Relaxed structures from a DFT study of the Σ25 (710)[001] symmetric tilt grain boundary in bcc Ta

They can include metastable forms and reference structures, such as a clean host or a free molecule. Learned potentials proposed many of the starting structures, and made any amorphous part.

One form of the boundary (Ta52), relaxed in r2SCAN:
{"group": "Cmcm", "cell": {"a": 3.305, "b": 23.369, "c": 24.6}, "sites": [["Ta", "4a", 0, 0, 0], ["Ta", "4c", 0, 0.0363, 0.25], ["Ta", "4c", 0, 0.1774, 0.25], ["Ta", "4c", 0, 0.3215, 0.25], ["Ta", "8f", 0, 0.0219, 0.1265], ["Ta", "8f", 0, 0.1273, 0.6546], ["Ta", "8f", 0, 0.1425, 0.5206], ["Ta", "8f", 0, 0.1655, 0.1149], ["Ta", "8f", 0, 0.2555, 0.6821], ["Ta", "8f", 0, 0.2786, 0.5386], ["Ta", "8f", 0, 0.2985, 0.0992], ["Ta", "8f", 0, 0.396, 0.6839], ["Ta", "8f", 0, 0.4169, 0.5545], ["Ta", "8f", 0, 0.4378, 0.0757], ["Ta", "8f", 0, 0.454, 0.1965]]}

One form of the boundary (Ta54), relaxed in r2SCAN:
{"group": "Cmcm", "cell": {"a": 3.305, "b": 23.369, "c": 25.545}, "sites": [["Ta", "4c", 0, 0.2483, 0.75], ["Ta", "4c", 0, 0.3926, 0.75], ["Ta", "4c", 0, 0.4659, 0.25], ["Ta", "8f", 0, 0.0121, 0.0624], ["Ta", "8f", 0, 0.0338, 0.1865], ["Ta", "8f", 0, 0.1168, 0.6985], ["Ta", "8f", 0, 0.1323, 0.5819], ["Ta", "8f", 0, 0.1523, 0.0467], ["Ta", "8f", 0, 0.1745, 0.1844], ["Ta", "8f", 0, 0.2714, 0.6042], ["Ta", "8f", 0, 0.2886, 0.0279], ["Ta", "8f", 0, 0.3023, 0.1575], ["Ta", "8f", 0, 0.4047, 0.6199], ["Ta", "8f", 0, 0.4279, 0.0089], ["Ta", "8f", 0, 0.4513, 0.1314]]}

One form of the boundary (Ta54), relaxed in r2SCAN:
{"group": "Cmcm", "cell": {"a": 3.305, "b": 23.369, "c": 25.545}, "sites": [["Ta", "4c", 0, 0.0341, 0.75], ["Ta", "4c", 0, 0.1074, 0.25], ["Ta", "4c", 0, 0.2517, 0.25], ["Ta", "8f", 0, 0.0487, 0.6314], ["Ta", "8f", 0, 0.0721, 0.5089], ["Ta", "8f", 0, 0.0953, 0.1199], ["Ta", "8f", 0, 0.1977, 0.6575], ["Ta", "8f", 0, 0.2114, 0.5279], ["Ta", "8f", 0, 0.2286, 0.1042], ["Ta", "8f", 0, 0.3255, 0.6844], ["Ta", "8f", 0, 0.3477, 0.5467], ["Ta", "8f", 0, 0.3678, 0.0819], ["Ta", "8f", 0, 0.3832, 0.1985], ["Ta", "8f", 0, 0.4662, 0.6865], ["Ta", "8f", 0, 0.4879, 0.5624]]}

One form of the boundary (Ta106), relaxed in r2SCAN:
106
Lattice="6.6096 0 0 -1.6524 11.6843 0 0 0 25.0455" pbc="T T T"
Ta 0.837 7.29 0.458
Ta 4.12 7.29 0.458
Ta 0.82 3.884 0.925
Ta 4.138 3.891 0.924
Ta 0.827 0.683 1.325
Ta 4.131 0.685 1.317
Ta -0.829 9.167 1.795
Ta 2.48 9.177 1.801
Ta -0.826 5.842 2.287
Ta 2.479 5.842 2.287
Ta 2.477 2.508 2.773
Ta 5.786 2.517 2.779
Ta 4.13 11.001 3.249
Ta 0.826 10.999 3.258
Ta 4.138 7.801 3.65
Ta 0.819 7.793 3.651
Ta 0.837 4.394 4.117
Ta 4.12 4.394 4.116
Ta 0.849 1.095 4.699
Ta 4.11 1.088 4.696
Ta -0.839 9.683 5.173
Ta 2.492 9.689 5.178
Ta -0.827 6.359 5.398
Ta 2.48 6.393 5.402
Ta 5.784 2.881 5.934
Ta 2.479 2.835 6.08
Ta 0.822 11.439 6.754
Ta 4.136 11.557 6.814
Ta 0.809 8.245 6.896
Ta 4.15 8.249 6.894
Ta 0.92 4.879 7.122
Ta 4.036 4.881 7.119
Ta 1.048 1.448 8.549
Ta 3.914 1.415 8.549
Ta 5.775 3.31 8.549
Ta -0.828 6.629 8.549
Ta 2.483 6.787 8.549
Ta -0.847 9.959 8.549
Ta 2.5 9.966 8.549
Ta 0.92 4.879 9.976
Ta 4.036 4.881 9.979
Ta 0.809 8.245 10.201
Ta 4.15 8.249 10.204
Ta 0.822 11.439 10.344
Ta 4.136 11.557 10.284
Ta 2.479 2.835 11.017
Ta 5.784 2.881 11.163
Ta -0.827 6.359 11.7
Ta 2.48 6.393 11.695
Ta -0.839 9.683 11.924
Ta 2.492 9.689 11.92
Ta 0.849 1.095 12.399
Ta 4.11 1.088 12.402
Ta 0.837 4.394 12.98
Ta 4.12 4.394 12.981
Ta 0.819 7.793 13.447
Ta 4.138 7.801 13.448
Ta 0.826 10.999 13.84
Ta 4.13 11.001 13.848
Ta 2.477 2.508 14.324
Ta 5.786 2.517 14.318
Ta -0.826 5.842 14.81
Ta 2.479 5.842 14.81
Ta -0.829 9.167 15.302
Ta 2.48 9.177 15.296
Ta 0.827 0.683 15.772
Ta 4.131 0.685 15.78
Ta 0.82 3.884 16.172
Ta 4.138 3.891 16.173
Ta 0.837 7.29 16.639
Ta 4.12 7.29 16.64
Ta 0.847 10.597 17.219
Ta 4.109 10.59 17.221
Ta 2.466 1.995 17.7
Ta 5.796 2.001 17.696
Ta 2.477 5.291 17.925
Ta 5.784 5.325 17.921
Ta -0.826 8.803 18.457
Ta 2.478 8.849 18.603
Ta 0.821 0.128 19.337
Ta 4.135 0.245 19.276
Ta 0.807 3.435 19.417
Ta 4.148 3.439 19.419
Ta 0.921 6.803 19.641
Ta 4.037 6.805 19.644
Ta 2.457 1.718 21.071
Ta 5.804 1.725 21.071
Ta 2.474 4.897 21.071
Ta 5.785 5.055 21.071
Ta -0.818 8.375 21.071
Ta 3.91 10.236 21.071
Ta 1.044 10.269 21.071
Ta 0.921 6.803 22.502
Ta 4.037 6.805 22.498
Ta 0.807 3.435 22.726
Ta 4.148 3.439 22.724
Ta 0.821 0.128 22.806
Ta 4.135 0.245 22.867
Ta 2.478 8.849 23.54
Ta -0.826 8.803 23.686
Ta 2.477 5.291 24.218
Ta 5.784 5.325 24.222
Ta 2.466 1.995 24.442
Ta 5.796 2.001 24.447
Ta 0.847 10.597 24.924
Ta 4.109 10.59 24.921

One form of the boundary (Ta54), relaxed in r2SCAN:
{"group": "Cmcm", "cell": {"a": 3.305, "b": 23.369, "c": 25.545}, "sites": [["Ta", "4c", 0, 0.0341, 0.75], ["Ta", "4c", 0, 0.1074, 0.25], ["Ta", "4c", 0, 0.2517, 0.25], ["Ta", "8f", 0, 0.0487, 0.6314], ["Ta", "8f", 0, 0.0721, 0.5089], ["Ta", "8f", 0, 0.0953, 0.1199], ["Ta", "8f", 0, 0.1977, 0.6575], ["Ta", "8f", 0, 0.2114, 0.5279], ["Ta", "8f", 0, 0.2286, 0.1042], ["Ta", "8f", 0, 0.3255, 0.6844], ["Ta", "8f", 0, 0.3477, 0.5467], ["Ta", "8f", 0, 0.3677, 0.0819], ["Ta", "8f", 0, 0.3832, 0.1985], ["Ta", "8f", 0, 0.4662, 0.6865], ["Ta", "8f", 0, 0.4879, 0.5624]]}

The cleaved cell (Ta52), relaxed in r2SCAN:
52
Lattice="3.3048 0 0 -1.6524 11.6843 0 0 0 37.6003" pbc="T T F"
Ta 0.002 1.012 7.044
Ta 0.002 4.168 7.479
Ta 0.002 7.49 7.933
Ta 0.002 10.793 8.179
Ta 1.654 2.326 8.725
Ta 1.654 5.621 9.11
Ta 1.654 8.914 9.559
Ta 0.002 0.471 10.076
Ta 0.002 3.772 10.539
Ta 0.002 7.02 10.957
Ta 0.002 10.277 11.463
Ta 1.654 1.885 11.994
Ta 1.654 5.139 12.455
Ta 1.654 8.373 12.877
Ta -1.651 11.681 13.329
Ta 0.002 3.294 13.847
Ta 0.002 6.495 14.31
Ta 0.002 9.742 14.698
Ta 1.654 1.44 15.21
Ta 1.654 4.696 15.777
Ta 1.654 7.8 16.18
Ta 1.654 11.166 16.468
Ta 0.002 2.981 17.151
Ta 0.002 5.956 17.832
Ta 0.002 9.236 17.878
Ta 1.654 1.082 18.168
Ta 1.654 4.16 19.503
Ta 1.654 7.53 19.498
Ta 1.654 10.837 19.492
Ta 1.654 1.083 20.801
Ta 0.002 9.247 21.114
Ta 0.002 5.962 21.171
Ta 0.002 2.97 21.852
Ta 1.654 11.171 22.519
Ta 1.654 7.815 22.821
Ta 1.654 4.699 23.21
Ta 1.654 1.444 23.776
Ta 0.002 9.745 24.301
Ta 0.002 6.501 24.678
Ta 0.002 3.309 25.125
Ta 0.002 0.015 25.617
Ta 1.654 8.388 26.142
Ta 1.654 5.146 26.623
Ta 1.654 1.91 27.048
Ta 0.002 10.277 27.531
Ta 0.002 7.035 28.032
Ta 0.002 3.753 28.475
Ta 0.002 0.458 28.864
Ta 1.654 8.923 29.426
Ta 1.654 5.621 29.661
Ta 1.654 2.3 30.114
Ta 0.002 10.836 30.557

The cleaved cell (Ta52), relaxed in r2SCAN:
52
Lattice="3.3048 0 0 -1.6524 11.6843 0 0 0 37.6003" pbc="T T F"
Ta 0.002 7.66 6.854
Ta 0.002 10.822 7.31
Ta 1.654 2.445 7.754
Ta 1.654 5.749 7.985
Ta 1.654 8.967 8.537
Ta 0.002 0.579 8.956
Ta 0.002 3.868 9.376
Ta 0.002 7.103 9.875
Ta 0.002 10.401 10.37
Ta 1.654 1.989 10.791
Ta 1.654 5.232 11.28
Ta 1.654 8.49 11.811
Ta 0.002 0.123 12.265
Ta 0.002 3.377 12.719
Ta 0.002 6.595 13.172
Ta 0.002 9.885 13.625
Ta 1.654 1.535 14.114
Ta 1.654 4.79 14.627
Ta 1.654 7.9 15.054
Ta 1.654 11.321 15.418
Ta 0.002 3.06 16.002
Ta 0.002 6.015 16.675
Ta 0.002 9.305 16.762
Ta 1.654 1.254 17.201
Ta 1.654 4.195 18.341
Ta 1.654 7.541 18.359
Ta 1.654 10.832 18.387
Ta 1.654 0.887 19.822
Ta 0.002 5.932 20.017
Ta 0.002 9.195 20.003
Ta 0.002 2.902 20.618
Ta 1.654 11.042 21.479
Ta 1.654 7.719 21.695
Ta 1.654 4.619 22.029
Ta 1.654 1.411 22.667
Ta 0.002 9.608 23.218
Ta 0.002 6.412 23.546
Ta 0.002 3.264 23.992
Ta 1.654 11.585 24.523
Ta 1.654 8.279 25.059
Ta 1.654 5.073 25.442
Ta 1.654 1.804 25.825
Ta 0.002 10.167 26.396
Ta 0.002 6.939 26.961
Ta 0.002 3.702 27.287
Ta 0.002 0.361 27.716
Ta 1.654 8.789 28.288
Ta 1.654 5.52 28.793
Ta 1.654 2.234 29.042
Ta 0.002 10.701 29.605
Ta 0.002 3.938 30.345
Ta 0.002 0.853 30.747
